Relaxed structures: Cu3Sn with Ag on 6 of 30 Cu sites

The cell and atoms relaxed within their starting symmetry. The learned potential PET-MAD chose the sites of any additives.

The crystal (Ag6Cu24Sn10), relaxed in r2SCAN:
{"group": "Amm2", "cell": {"a": 4.347, "b": 5.617, "c": 49.369}, "sites": [["Ag", "2a", 0, 0, 0.8799], ["Ag", "2b", 0.5, 0, 0.3366], ["Ag", "4d", 0, 0.2462, 0.8138], ["Ag", "4e", 0.5, 0.2471, 0.779], ["Cu", "2a", 0, 0, 0.5688], ["Cu", "2a", 0, 0, 0.6639], ["Cu", "2a", 0, 0, 0.7585], ["Cu", "2a", 0, 0, 0.9738], ["Cu", "2b", 0.5, 0, 0.0328], ["Cu", "2b", 0.5, 0, 0.1268], ["Cu", "2b", 0.5, 0, 0.2194], ["Cu", "2b", 0.5, 0, 0.4389], ["Cu", "4d", 0, 0.2305, 0.0186], ["Cu", "4d", 0, 0.2343, 0.425], ["Cu", "4d", 0, 0.2491, 0.2081], ["Cu", "4d", 0, 0.2493, 0.6133], ["Cu", "4e", 0.5, 0.2307, 0.9883], ["Cu", "4e", 0.5, 0.2354, 0.3936], ["Cu", "4e", 0.5, 0.2441, 0.6771], ["Cu", "4e", 0.5, 0.2469, 0.5829], ["Sn", "2a", 0, 0, 0.0671], ["Sn", "2a", 0, 0, 0.1612], ["Sn", "2a", 0, 0, 0.2554], ["Sn", "2a", 0, 0, 0.3749], ["Sn", "2a", 0, 0, 0.4728], ["Sn", "2b", 0.5, 0, 0.535], ["Sn", "2b", 0.5, 0, 0.6297], ["Sn", "2b", 0.5, 0, 0.7249], ["Sn", "2b", 0.5, 0, 0.841], ["Sn", "2b", 0.5, 0, 0.9393]]}
